Relaxed point defects in Pt2SSe (P-4)

Each is one defect in a periodic cell, named by the atoms that it adds and removes. Nearby atoms may have rearranged, and its site needn't be the most stable one. Unless it was free, the lattice is the bulk crystal's, which may come from another functional.

One S vacancy (Pt32S15Se16, charge +2), loosely relaxed in r2SCAN:
63
Lattice="6.6076 6.6076 -6.7834 6.6076 -6.6076 -6.7834 -6.6076 6.6076 -6.7834" pbc="T T T"
Se 4.584 7.889 -17.09
Se 5.301 4.572 -16.804
Pt 3.111 1.725 -15.2
Pt 9.727 1.702 -15.203
Pt 6.588 3.278 -15.216
Pt 3.453 4.852 -15.204
Pt 3.114 8.31 -15.2
S 5.291 4.521 -13.755
S 1.27 2.023 -13.709
S 7.876 2.022 -13.73
Pt 6.529 6.483 -13.737
S 1.272 8.619 -13.726
Pt 6.595 0.028 -13.573
Pt 0.002 6.601 -13.555
S 4.609 7.84 -13.467
S 4.568 1.275 -13.411
S 11.199 1.273 -13.411
S 2.008 5.312 -13.4
Pt 8.305 3.514 -11.965
Pt 3.282 0 -11.928
Pt 9.926 -0.008 -11.928
Pt 4.876 3.128 -11.945
Pt 1.683 3.486 -11.9
Pt 3.317 6.601 -11.945
Pt 1.701 10.097 -11.947
Se 4.545 1.289 -10.352
Se -2.063 7.897 -10.358
Se 2.053 -1.308 -10.315
Se 8.638 -1.272 -10.347
Se 2.05 5.32 -10.333
Se 4.577 7.894 -10.343
Pt 6.598 0.001 -10.183
Pt -0.009 6.582 -10.199
Pt 0.032 0.017 -10.059
Se 5.318 -2.056 -10.011
Se 7.905 2.054 -10.032
Se -1.262 4.528 -9.976
Se 5.308 4.569 -10.008
Se 1.29 8.631 -10.031
Se 1.326 2.077 -9.872
Pt 6.608 -3.295 -8.397
Pt 3.493 -1.729 -8.405
Pt 3.23 1.802 -8.414
Pt 6.615 3.307 -8.423
Pt -3.108 4.895 -8.417
Pt 3.474 4.889 -8.396
Pt 0.042 3.368 -8.309
S 5.335 -2.021 -6.907
S -1.279 4.632 -6.909
S 5.342 4.594 -6.947
S 1.971 -1.273 -6.689
S 4.622 1.305 -6.65
S -4.591 5.339 -6.646
S 1.989 5.348 -6.632
Pt 3.211 0.091 -5.234
Pt -1.619 3.088 -5.183
Pt 4.918 3.12 -5.17
Pt 1.662 3.541 -5.167
Pt 4.953 -3.515 -5.121
Se 2.058 -1.277 -3.579
Pt 0.009 0.006 -3.377
Se 1.294 2.076 -3.235
Pt -0.002 0.003 -0.054

One S vacancy (Pt32S15Se16, charge +1, atomic moments summing to 0.9 μB), loosely relaxed in r2SCAN:
63
Lattice="6.6076 6.6076 -6.7834 6.6076 -6.6076 -6.7834 -6.6076 6.6076 -6.7834" pbc="T T T"
Se 4.575 7.89 -17.093
Se 5.299 4.575 -16.804
Pt 3.112 1.719 -15.205
Pt 9.728 1.713 -15.201
Pt 6.588 3.293 -15.211
Pt 3.456 4.862 -15.206
Pt 3.11 8.312 -15.198
S 1.27 2.02 -13.717
S 7.876 2.031 -13.73
S 5.301 4.553 -13.745
Pt 6.546 6.539 -13.726
S 1.263 8.623 -13.725
Pt 6.599 0.03 -13.585
S 4.607 7.856 -13.459
S 4.57 1.276 -13.413
S 11.199 1.275 -13.408
S 2.007 5.318 -13.406
Pt 4.88 3.126 -11.951
Pt 8.3 3.516 -11.96
Pt 3.288 0.004 -11.927
Pt 9.917 -0.011 -11.934
Pt 1.684 3.484 -11.905
Pt 3.312 6.606 -11.946
Pt 1.685 10.102 -11.944
Se 8.632 -1.299 -10.362
Se 2.049 -1.302 -10.316
Se 4.544 1.296 -10.335
Se 2.052 5.318 -10.336
Se -2.055 7.893 -10.348
Se 4.577 7.894 -10.341
Pt 6.598 -0.001 -10.192
Pt -0.002 6.581 -10.183
Pt 0.024 0.019 -10.071
Se 5.316 -2.057 -10.014
Se 7.902 2.05 -10.033
Se -1.245 4.514 -9.956
Se 5.311 4.569 -10.015
Se 1.287 8.639 -10.025
Se 1.321 2.069 -9.881
Pt 6.612 -3.299 -8.412
Pt 3.491 -1.726 -8.407
Pt 3.188 1.783 -8.398
Pt 6.609 3.306 -8.426
Pt -3.099 4.88 -8.404
Pt 3.479 4.897 -8.408
Pt 0.072 3.333 -8.283
S 5.341 -2.025 -6.916
S -1.267 4.621 -6.901
S 5.338 4.592 -6.946
Pt 6.604 -0.005 -6.788
S 1.981 -1.256 -6.678
S 4.604 1.293 -6.639
S -4.592 5.339 -6.639
S 1.996 5.353 -6.649
Pt 3.238 0.058 -5.2
Pt -1.633 3.09 -5.174
Pt 4.911 3.116 -5.166
Pt 1.653 3.531 -5.228
Pt 4.957 -3.515 -5.122
Se 2.058 -1.285 -3.562
Pt 0.01 0.003 -3.385
Se 1.297 2.068 -3.263
Pt -0.001 0.003 -0.047

One Se vacancy (Pt32S16Se15, charge +1, atomic moments summing to 0.9 μB), loosely relaxed in r2SCAN:
63
Lattice="6.6076 6.6076 -6.7834 6.6076 -6.6076 -6.7834 -6.6076 6.6076 -6.7834" pbc="T T T"
Se 4.579 7.939 -17.058
Se 5.346 4.659 -16.779
Pt 3.125 1.716 -15.213
Pt 9.722 1.704 -15.189
Pt 6.602 3.317 -15.202
Pt 3.474 4.89 -15.173
Pt 3.089 8.333 -15.178
S 1.269 2.033 -13.775
S 7.859 2.005 -13.724
S 5.319 4.573 -13.72
S 1.249 8.647 -13.69
Pt 6.603 6.594 -13.614
S 4.577 1.248 -13.416
S 11.205 1.258 -13.417
S 1.991 5.315 -13.388
S 4.56 7.851 -13.412
Pt 1.677 3.448 -11.99
Pt 9.941 0.004 -11.908
Pt 3.229 0.064 -11.911
Pt 4.884 3.104 -11.937
Pt 8.317 3.487 -11.94
Pt 3.282 6.555 -11.918
Pt 1.652 10.162 -11.914
Se 8.631 -1.276 -10.33
Se 2.003 -1.202 -10.264
Se 4.482 1.337 -10.296
Se 2.018 5.227 -10.318
Se -2.01 7.926 -10.337
Se 4.552 7.89 -10.342
Pt 6.562 0.018 -10.206
Pt 0.016 6.593 -10.192
Se 5.29 -2.036 -10.056
Se 7.883 2.042 -10.013
Se -1.219 4.507 -10.029
Se 5.307 4.558 -10.021
Se 1.294 8.659 -10.019
Pt 0.046 0.192 -9.855
Pt 6.599 -3.298 -8.46
Pt 0.093 3.124 -8.481
Pt 3.494 -1.698 -8.415
Pt 3.002 1.74 -8.36
Pt 6.602 3.312 -8.414
Pt -3.053 4.851 -8.42
Pt 3.484 4.886 -8.402
S 5.341 -2.032 -6.957
S -1.183 4.502 -7.012
S 1.261 1.989 -6.931
S 5.343 4.611 -6.949
Pt 6.584 -0.004 -6.787
Pt 0.011 6.572 -6.815
S 2.035 -1.28 -6.628
S 4.561 1.306 -6.643
S -4.577 5.349 -6.64
S 2.033 5.349 -6.621
Pt 4.961 -3.513 -5.163
Pt 3.329 0.015 -5.151
Pt -1.683 3.084 -5.195
Pt 4.934 3.167 -5.15
Pt 1.685 3.506 -5.168
Se 2.082 -1.3 -3.547
Pt 0.009 -0.007 -3.414
Se 1.304 2.046 -3.258
Pt 0.008 0.011 -0.071

One Pt vacancy (Pt31S16Se16, charge -2), relaxed in r2SCAN:
63
Lattice="6.6076 6.6076 -6.7834 6.6076 -6.6076 -6.7834 -6.6076 6.6076 -6.7834" pbc="T T T"
Se 4.667 7.869 -17.084
Se 5.339 4.652 -16.841
Pt 3.112 1.707 -15.185
Pt 9.72 1.704 -15.191
Pt 6.6 3.338 -15.225
Pt 3.504 4.887 -15.213
Pt 3.123 8.312 -15.234
S 1.268 2.027 -13.708
S 7.866 2.027 -13.734
S 5.339 4.595 -13.738
S 1.284 8.621 -13.72
Pt 0.002 6.609 -13.565
S 4.58 1.257 -13.41
S 11.205 1.269 -13.411
S 2.015 5.337 -13.426
S 4.585 7.872 -13.435
Pt 4.901 3.106 -11.953
Pt 8.318 3.504 -11.954
Pt 3.271 -0.012 -11.918
Pt 9.949 0.012 -11.919
Pt 1.711 3.504 -11.904
Pt 3.302 6.602 -11.935
Pt 1.722 10.121 -11.932
Se 1.949 -1.26 -10.3
Se 8.671 -1.29 -10.339
Se 4.553 1.291 -10.338
Se 2.05 5.31 -10.322
Se -2.04 7.906 -10.321
Se 4.564 7.902 -10.334
Pt 6.612 0 -10.182
Pt 0.005 6.607 -10.169
Se 1.278 1.955 -10.058
Se 5.308 -2.042 -10.032
Se 7.916 2.042 -10.033
Se -1.289 4.549 -10.023
Se 5.319 4.557 -10.02
Se 1.298 8.667 -10.022
Pt 3.492 -1.703 -8.45
Pt 6.605 -3.291 -8.419
Pt 3.111 1.723 -8.429
Pt 0.013 3.27 -8.443
Pt 6.617 3.292 -8.419
Pt -3.106 4.905 -8.407
Pt 3.503 4.902 -8.403
S 1.271 2.013 -6.955
S -1.256 4.581 -6.951
S 5.328 -2.011 -6.936
S 5.344 4.583 -6.925
Pt 0.001 0.001 -6.759
Pt 0.002 6.608 -6.783
S 2.025 -1.263 -6.653
S 4.597 1.272 -6.641
S -4.594 5.339 -6.628
S 2.031 5.35 -6.628
Pt 3.313 0.006 -5.152
Pt -1.705 3.105 -5.17
Pt 1.712 3.502 -5.17
Pt 4.892 -3.513 -5.149
Pt 4.904 3.105 -5.121
Se 2.053 -1.293 -3.552
Pt 0.004 0 -3.393
Se 1.297 2.052 -3.236
Pt 0.002 0.001 -0.038

One Pt vacancy (Pt31S16Se16, charge -1, atomic moments summing to 0.9 μB), loosely relaxed in r2SCAN:
63
Lattice="6.6076 6.6076 -6.7834 6.6076 -6.6076 -6.7834 -6.6076 6.6076 -6.7834" pbc="T T T"
Se 4.667 7.858 -17.095
Se 5.34 4.66 -16.823
Pt 3.114 1.712 -15.188
Pt 9.722 1.702 -15.192
Pt 6.608 3.345 -15.219
Pt 3.504 4.879 -15.204
Pt 3.134 8.294 -15.232
S 1.26 2.025 -13.719
S 7.87 2.023 -13.737
S 5.343 4.598 -13.73
S 1.291 8.615 -13.727
S 4.583 1.26 -13.413
S 11.201 1.264 -13.416
S 2.01 5.327 -13.421
S 4.585 7.867 -13.43
Pt 8.336 3.495 -11.955
Pt 3.272 -0.003 -11.922
Pt 9.949 0.004 -11.922
Pt 4.908 3.107 -11.949
Pt 1.698 3.48 -11.908
Pt 3.298 6.596 -11.935
Pt 1.731 10.119 -11.936
Se 1.951 -1.251 -10.313
Se 8.67 -1.292 -10.335
Se 4.554 1.293 -10.335
Se 2.045 5.299 -10.325
Se -2.035 7.916 -10.323
Se 4.56 7.898 -10.336
Pt 6.612 0 -10.191
Pt 0.005 6.607 -10.178
Se 5.299 -2.033 -10.031
Se 1.278 1.948 -10.04
Se 7.925 2.035 -10.032
Se -1.29 4.549 -10.021
Se 5.323 4.557 -10.018
Se 1.299 8.666 -10.02
Pt 6.597 -3.29 -8.423
Pt 3.48 -1.684 -8.447
Pt 3.111 1.73 -8.421
Pt 0.005 3.263 -8.436
Pt 6.625 3.291 -8.423
Pt -3.108 4.906 -8.409
Pt 3.5 4.896 -8.405
S -1.26 4.586 -6.954
S 5.32 -2.006 -6.943
S 1.268 2.011 -6.947
S 5.351 4.584 -6.936
Pt 6.61 0.001 -6.787
Pt 0.002 6.608 -6.788
Pt 0.001 0.001 -6.741
S 2.025 -1.258 -6.646
S 4.602 1.281 -6.636
S -4.591 5.344 -6.633
S 2.027 5.347 -6.631
Pt 4.885 -3.513 -5.153
Pt 3.316 0.013 -5.151
Pt -1.724 3.114 -5.171
Pt 1.706 3.501 -5.165
Pt 4.916 3.128 -5.123
Se 2.056 -1.29 -3.554
Pt 0.004 0 -3.393
Se 1.294 2.051 -3.234
Pt 0.002 0.001 -0.034

One interstitial Se atom (Pt32S16Se17, charge -2), loosely relaxed in r2SCAN:
65
Lattice="6.6076 6.6076 -6.7834 6.6076 -6.6076 -6.7834 -6.6076 6.6076 -6.7834" pbc="T T T"
Se 4.445 7.852 -17.05
Se 5.324 4.571 -16.846
Pt 3.157 1.645 -15.211
Pt 9.661 1.686 -15.204
Pt 6.605 3.308 -15.235
Pt 3.553 4.922 -15.202
Pt 3.064 8.297 -15.142
S 1.371 2.003 -13.737
S 7.812 1.989 -13.74
S 5.389 4.617 -13.736
S 1.257 8.641 -13.654
Pt 13.188 0.018 -13.55
Pt 0.031 6.59 -13.574
S 11.057 1.185 -13.446
S 4.629 1.259 -13.412
S 2.155 5.411 -13.442
S 4.606 7.924 -13.414
Pt 2.306 3.54 -11.959
Pt 9.843 -0.071 -11.906
Pt 3.305 0.027 -11.912
Pt 5.028 3.134 -11.928
Se -0.04 3.327 -11.883
Pt 8.152 3.472 -11.927
Pt 3.367 6.675 -11.906
Pt 1.65 10.171 -11.929
Se 8.631 -1.353 -10.285
Se 2 -1.247 -10.33
Se 4.595 1.296 -10.3
Se 2.16 5.362 -10.267
Se -1.996 7.847 -10.328
Se 4.585 7.954 -10.282
Pt -0.026 0.044 -10.2
Pt 6.6 -0.033 -10.153
Pt 0.034 6.567 -10.176
Se 1.286 8.654 -10.061
Se 5.289 -2.049 -9.986
Se 1.39 2.038 -9.976
Se 7.851 2.015 -9.967
Se -1.376 4.574 -9.974
Se 5.356 4.588 -9.973
Pt 6.613 -3.303 -8.399
Pt 3.453 -1.658 -8.427
Pt 0.001 3.302 -8.411
Pt 6.604 3.308 -8.365
Pt 3.541 4.912 -8.363
Pt 3.152 1.65 -8.346
Pt -3.149 4.939 -8.348
S 5.25 -1.99 -6.955
S 1.284 2.018 -6.935
S -1.284 4.579 -6.934
S 5.344 4.585 -6.869
Pt 0.005 0.03 -6.801
Pt -0.01 6.572 -6.803
S 1.973 -1.267 -6.627
S 4.638 1.209 -6.598
S 1.998 5.282 -6.631
S -4.639 5.392 -6.597
Pt 4.23 -3.546 -5.189
Pt 3.307 -0.041 -5.128
Pt 4.952 3.046 -5.143
Pt -1.7 3.142 -5.142
Pt 1.697 3.457 -5.143
Se 2.011 -1.304 -3.517
Pt 0.008 0.025 -3.366
Se 1.322 2.038 -3.202

One interstitial Se atom (Pt32S16Se17, charge -1, atomic moments summing to 0.9 μB), relaxed in r2SCAN:
65
Lattice="6.6076 6.6076 -6.7834 6.6076 -6.6076 -6.7834 -6.6076 6.6076 -6.7834" pbc="T T T"
Se 4.443 7.847 -17.059
Se 5.332 4.575 -16.838
Pt 3.159 1.648 -15.218
Pt 9.661 1.687 -15.2
Pt 6.606 3.304 -15.227
Pt 3.555 4.919 -15.2
Pt 3.065 8.297 -15.149
S 1.37 2.005 -13.751
S 7.815 1.987 -13.735
S 5.391 4.618 -13.733
S 1.25 8.626 -13.665
Pt -0.02 0.027 -13.516
Pt 0.014 6.584 -13.538
S 11.052 1.199 -13.435
S 4.625 1.259 -13.412
S 2.158 5.4 -13.436
S 4.606 7.927 -13.417
Pt 9.844 -0.078 -11.91
Pt 3.296 0.031 -11.915
Pt 5.032 3.127 -11.928
Se -0.026 3.338 -11.9
Pt 2.316 3.531 -11.943
Pt 8.165 3.476 -11.929
Pt 3.368 6.679 -11.911
Pt 1.654 10.15 -11.928
Se 8.631 -1.356 -10.287
Se 1.994 -1.253 -10.342
Se 4.598 1.292 -10.306
Se 2.163 5.366 -10.276
Se -1.994 7.856 -10.339
Se 4.583 7.958 -10.287
Pt -0.02 0.053 -10.203
Pt 0.022 6.556 -10.184
Pt 6.603 -0.031 -10.144
Se 1.278 8.642 -10.052
Se 5.287 -2.045 -9.996
Se 1.391 2.05 -9.969
Se 7.857 2.016 -9.976
Se -1.387 4.56 -9.964
Se 5.354 4.586 -9.978
Pt 6.609 -3.305 -8.415
Pt 3.449 -1.656 -8.434
Pt 3.156 1.654 -8.351
Pt -0.001 3.303 -8.405
Pt 6.605 3.304 -8.375
Pt 3.54 4.913 -8.366
Pt -3.159 4.942 -8.348
S 5.244 -2.001 -6.971
S 1.285 2.017 -6.935
S -1.291 4.584 -6.934
S 5.352 4.592 -6.881
Pt 0.007 0.03 -6.773
Pt -0.012 6.574 -6.779
S 1.976 -1.265 -6.629
S 4.636 1.222 -6.594
S 1.996 5.282 -6.633
S -4.645 5.381 -6.591
Pt 4.248 -3.54 -5.168
Pt 3.313 -0.043 -5.131
Pt -1.704 3.143 -5.146
Pt 4.951 3.063 -5.145
Pt 1.702 3.457 -5.146
Se 2.008 -1.299 -3.523
Pt 0.003 0.025 -3.357
Se 1.322 2.037 -3.213

One interstitial Pt atom (Pt33S16Se16, charge +4), loosely relaxed in r2SCAN:
65
Lattice="6.6076 6.6076 -6.7834 6.6076 -6.6076 -6.7834 -6.6076 6.6076 -6.7834" pbc="T T T"
Se 4.608 7.862 -17.091
Pt 6.64 6.559 -16.897
Se 5.342 4.516 -16.787
Pt 9.743 1.684 -15.18
Pt 6.635 3.281 -15.172
Pt 3.536 4.87 -15.182
Pt 3.173 8.366 -15.182
Pt 3.129 1.673 -15.121
S 1.153 1.72 -13.86
S 7.915 1.984 -13.713
S 5.378 4.578 -13.69
S 1.293 8.714 -13.745
S 2.147 5.684 -13.583
S 4.713 1.193 -13.416
S 11.193 1.217 -13.421
S 4.676 7.942 -13.409
Pt 0.827 4.359 -12.35
Pt 2.34 2.338 -12.116
Pt 3.378 6.702 -11.959
Pt 3.401 -0.073 -11.915
Pt 9.951 -0.035 -11.923
Pt 5.008 3.051 -11.909
Pt 8.332 3.46 -11.936
Pt 1.717 10.087 -11.93
Se 2.018 5.414 -10.411
Se 2.072 -1.337 -10.313
Se 8.709 -1.332 -10.324
Se 4.662 1.231 -10.269
Se -2.061 7.901 -10.3
Se 4.615 7.919 -10.293
Pt 6.693 -0.032 -10.1
Pt -0.009 6.644 -10.129
Pt 6.619 6.583 -10.131
Se 7.959 2.031 -10.004
Se -1.293 4.565 -9.984
Se 5.293 4.551 -10.037
Se 1.312 8.656 -9.997
Se 5.376 -2.054 -9.949
Se 1.357 1.934 -9.936
Pt 3.495 -1.728 -8.396
Pt 3.164 1.663 -8.369
Pt 0.063 3.318 -8.444
Pt 6.595 3.295 -8.443
Pt -3.1 4.85 -8.384
Pt 3.44 4.787 -8.448
Pt 6.637 -3.314 -8.29
S 5.261 4.49 -6.963
S 5.29 -1.989 -6.884
Pt 6.644 0.14 -6.85
S 1.302 2.005 -6.93
S -1.208 4.557 -6.939
Pt 6.551 6.457 -6.877
Pt 0.036 -0.003 -6.76
Pt 0.075 6.552 -6.798
S 2.028 -1.294 -6.614
S 4.579 1.256 -6.573
S -4.571 5.271 -6.629
S 2.058 5.286 -6.621
Pt 4.908 -3.512 -5.115
Pt 3.305 -0.036 -5.111
Pt -1.597 3.128 -5.122
Pt 4.867 3.088 -5.146
Pt 1.721 3.469 -5.137
Se 2.047 -1.335 -3.52
Se 1.303 2.031 -3.197

One interstitial Pt atom (Pt33S16Se16, charge +2), relaxed in r2SCAN:
65
Lattice="6.6076 6.6076 -6.7834 6.6076 -6.6076 -6.7834 -6.6076 6.6076 -6.7834" pbc="T T T"
Se 4.569 7.84 -17.071
Se 5.288 4.511 -16.791
Pt 3.186 1.738 -15.218
Pt 9.717 1.694 -15.191
Pt 6.595 3.279 -15.191
Pt 3.502 4.946 -15.19
Pt 3.119 8.322 -15.191
S 1.535 2.445 -13.815
S 7.874 1.992 -13.724
S 5.34 4.592 -13.723
S 1.253 8.624 -13.727
Pt 6.598 -0.009 -13.545
S 11.19 1.146 -13.478
Pt 0.018 6.617 -13.531
S 4.593 1.249 -13.417
S 2.098 5.537 -13.423
S 4.632 7.918 -13.424
Pt 0.794 1.278 -12.077
Pt 3.21 -0.019 -11.96
Pt 8.312 3.463 -11.951
Pt 1.91 3.753 -12.009
Pt 9.924 -0.039 -11.928
Pt 4.9 3.092 -11.949
Pt 3.366 6.722 -11.907
Pt 1.676 10.089 -11.943
Se 4.551 1.263 -10.355
Se 2.028 -1.333 -10.283
Se 8.646 -1.3 -10.325
Se 2.083 5.44 -10.292
Se -2.042 7.83 -10.34
Se 4.622 7.944 -10.285
Pt 6.602 -0.008 -10.203
Pt 0.001 6.603 -10.171
Pt 6.617 6.579 -10.119
Se 5.296 -2.029 -10.032
Se 7.92 2.014 -10.036
Se -1.278 4.53 -10.032
Se 5.285 4.54 -10.029
Se 1.283 8.648 -10.011
Pt 0.013 -0.013 -9.918
Se 1.372 2.143 -9.872
Pt 6.572 3.233 -8.451
Pt 6.641 -3.247 -8.446
Pt 3.504 -1.728 -8.401
Pt 3.166 1.679 -8.369
Pt -0.001 3.338 -8.376
Pt -3.128 4.853 -8.421
Pt 3.445 4.858 -8.4
S 5.203 4.357 -6.992
Pt 6.441 6.297 -6.995
S 5.367 -2.036 -6.926
S 1.291 2.013 -6.909
S -1.295 4.604 -6.926
Pt 0.014 -0.008 -6.818
S -4.653 5.254 -6.701
S 2.016 -1.307 -6.638
S 4.59 1.187 -6.597
S 1.999 5.321 -6.612
Pt 5.012 -3.631 -5.172
Pt 4.878 3.039 -5.155
Pt -1.669 3.132 -5.153
Pt 3.286 -0.058 -5.139
Pt 1.697 3.486 -5.141
Se 2.032 -1.345 -3.546
Se 1.321 2.024 -3.234

One interstitial Pt atom (Pt33S16Se16, charge +3, atomic moments summing to 0.9 μB), loosely relaxed in r2SCAN:
65
Lattice="6.6076 6.6076 -6.7834 6.6076 -6.6076 -6.7834 -6.6076 6.6076 -6.7834" pbc="T T T"
Se 4.606 7.859 -17.082
Se 5.337 4.504 -16.8
Pt 6.627 6.55 -16.846
Pt 3.138 1.628 -15.22
Pt 9.749 1.685 -15.178
Pt 6.633 3.273 -15.18
Pt 3.531 4.861 -15.193
Pt 3.168 8.369 -15.18
S 1.22 1.737 -13.881
S 7.916 1.986 -13.714
S 5.374 4.568 -13.702
S 1.295 8.724 -13.744
S 2.148 5.677 -13.59
S 4.677 1.2 -13.439
S 11.206 1.226 -13.417
S 4.668 7.939 -13.402
Pt 0.816 4.364 -12.358
Pt 2.292 2.344 -12.048
Pt 3.375 6.691 -11.957
Pt 3.38 -0.058 -11.914
Pt 9.954 -0.031 -11.923
Pt 4.991 3.059 -11.929
Pt 8.346 3.461 -11.938
Pt 1.713 10.097 -11.924
Se 2.023 5.388 -10.412
Se 2.066 -1.325 -10.302
Se 8.702 -1.325 -10.33
Se 4.641 1.244 -10.27
Se -2.023 7.893 -10.332
Se 4.614 7.911 -10.294
Pt 6.621 6.579 -10.158
Pt 6.68 -0.024 -10.107
Pt 0.009 6.632 -10.128
Se 5.372 -2.051 -9.951
Se 7.956 2.036 -10.007
Se 5.296 4.545 -10.048
Se -1.281 4.554 -9.961
Se 1.32 8.65 -9.999
Se 1.324 1.936 -9.868
Pt 3.448 4.79 -8.451
Pt 3.499 -1.73 -8.398
Pt 0.037 3.307 -8.383
Pt 6.599 3.304 -8.447
Pt -3.106 4.865 -8.38
Pt 6.663 -3.317 -8.32
Pt 3.148 1.645 -8.341
S 5.276 4.513 -6.968
S 5.309 -2.003 -6.891
Pt 6.655 0.144 -6.864
S 1.296 1.993 -6.9
S -1.233 4.582 -6.911
Pt 6.563 6.48 -6.861
Pt 0.061 6.566 -6.779
Pt 0.03 -0.013 -6.746
S 2.03 -1.299 -6.616
S 4.603 1.255 -6.588
S -4.582 5.283 -6.623
S 2.057 5.295 -6.626
Pt 4.891 3.083 -5.161
Pt 4.917 -3.514 -5.107
Pt 3.331 -0.041 -5.128
Pt -1.617 3.129 -5.112
Pt 1.724 3.473 -5.139
Se 2.058 -1.329 -3.532
Se 1.306 2.022 -3.228

One interstitial Pt atom (Pt33S16Se16, charge +1, atomic moments summing to 0.9 μB), loosely relaxed in r2SCAN:
65
Lattice="6.6076 6.6076 -6.7834 6.6076 -6.6076 -6.7834 -6.6076 6.6076 -6.7834" pbc="T T T"
Se 4.576 7.849 -17.073
Se 5.288 4.514 -16.807
Pt 3.195 1.739 -15.222
Pt 9.717 1.699 -15.182
Pt 6.588 3.277 -15.198
Pt 3.504 4.946 -15.197
Pt 3.122 8.327 -15.193
S 1.537 2.44 -13.823
S 7.867 1.994 -13.722
S 5.337 4.592 -13.729
S 1.25 8.624 -13.73
Pt 0.016 6.615 -13.559
S 11.195 1.153 -13.46
S 4.594 1.246 -13.418
S 2.105 5.55 -13.432
S 4.635 7.922 -13.426
Pt 0.819 1.316 -12.064
Pt 3.229 -0.025 -11.955
Pt 1.924 3.778 -12.024
Pt 9.921 -0.038 -11.925
Pt 4.897 3.095 -11.949
Pt 8.286 3.466 -11.948
Pt 3.371 6.73 -11.905
Pt 1.671 10.082 -11.944
Se 4.55 1.265 -10.354
Se 2.034 -1.336 -10.284
Se 8.646 -1.3 -10.325
Se 2.086 5.445 -10.297
Se -2.043 7.822 -10.339
Se 4.622 7.947 -10.274
Pt 6.601 -0.009 -10.224
Pt 0 6.597 -10.192
Pt 6.616 6.583 -10.116
Se 5.291 -2.029 -10.028
Se 7.918 2.013 -10.037
Se -1.277 4.526 -10.027
Se 5.281 4.541 -10.025
Se 1.281 8.641 -10.008
Pt 0.018 -0.017 -9.92
Se 1.371 2.135 -9.864
Pt 6.647 -3.237 -8.452
Pt 6.557 3.214 -8.453
Pt 3.5 -1.728 -8.395
Pt 3.17 1.674 -8.366
Pt 0 3.336 -8.368
Pt -3.134 4.846 -8.416
Pt 3.434 4.853 -8.406
S 5.199 4.359 -7.002
S 5.37 -2.04 -6.925
S 1.294 2.01 -6.904
S -1.297 4.6 -6.922
Pt 6.44 6.296 -6.927
Pt 0.012 -0.009 -6.845
Pt -0.011 6.597 -6.787
S -4.652 5.255 -6.68
S 2.007 -1.311 -6.635
S 4.588 1.176 -6.596
S 2 5.321 -6.613
Pt 5.014 -3.617 -5.169
Pt 4.878 3.022 -5.157
Pt 3.287 -0.071 -5.136
Pt -1.669 3.131 -5.149
Pt 1.697 3.487 -5.14
Se 2.024 -1.349 -3.538
Se 1.325 2.025 -3.232

S in place of one Pt atom (Pt31S17Se16, charge +2), loosely relaxed in r2SCAN:
64
Lattice="6.6076 6.6076 -6.7834 6.6076 -6.6076 -6.7834 -6.6076 6.6076 -6.7834" pbc="T T T"
Pt 6.6 6.605 -20.217
S 6.604 6.605 -17.782
Se 4.502 7.926 -17.139
Se 5.272 4.53 -16.821
Pt 3.105 1.688 -15.19
Pt 9.698 1.699 -15.202
Pt 6.635 3.358 -15.231
Pt 3.504 4.94 -15.203
Pt 3.132 8.283 -15.166
S 1.282 2.043 -13.719
S 7.85 2.021 -13.737
S 5.346 4.604 -13.725
S 1.275 8.619 -13.721
Pt 6.6 6.605 -13.556
S 4.596 1.277 -13.423
S 11.139 1.28 -13.417
S 2.02 5.346 -13.414
S 4.591 7.878 -13.385
Pt 1.748 10.095 -11.951
Pt 3.318 0.005 -11.931
Pt 9.883 -0.013 -11.931
Pt 4.906 3.118 -11.947
Pt 1.735 3.501 -11.934
Pt 8.304 3.488 -11.936
Pt 3.308 6.606 -11.921
Se 2.093 -1.324 -10.357
Se 8.63 -1.31 -10.327
Se 4.575 1.304 -10.327
Se 2.047 5.317 -10.324
Se -2.054 7.891 -10.323
Se 4.56 7.905 -10.322
Pt 6.602 -0.003 -10.171
Pt -0.004 6.603 -10.213
Pt 6.602 6.605 -10.19
Se 5.299 -2.037 -10.004
Se 7.907 2.031 -10.005
Se 1.325 2.069 -10.037
Se -1.301 4.562 -10.035
Se 5.316 4.56 -10.01
Se 1.291 8.646 -10.034
Pt 6.583 -3.312 -8.403
Pt 3.462 -1.679 -8.384
Pt 3.092 1.66 -8.42
Pt -0.038 3.245 -8.449
Pt 6.618 3.305 -8.403
Pt -3.104 4.901 -8.421
Pt 3.49 4.909 -8.405
S -1.259 4.58 -6.953
S 5.317 -2.018 -6.936
S 1.245 1.999 -6.942
S 5.311 4.559 -6.936
Pt 6.6 -0.003 -6.792
Pt -0.008 6.604 -6.816
S 2 -1.274 -6.604
S 4.573 1.255 -6.628
S -4.548 5.32 -6.635
S 1.995 5.324 -6.64
Pt 4.841 -3.494 -5.167
Pt -1.712 3.115 -5.151
Pt 4.859 3.1 -5.151
Pt 1.686 3.484 -5.164
Pt 3.286 -0.003 -5.138
Se 2.037 -1.303 -3.541
Se 1.282 2.042 -3.227
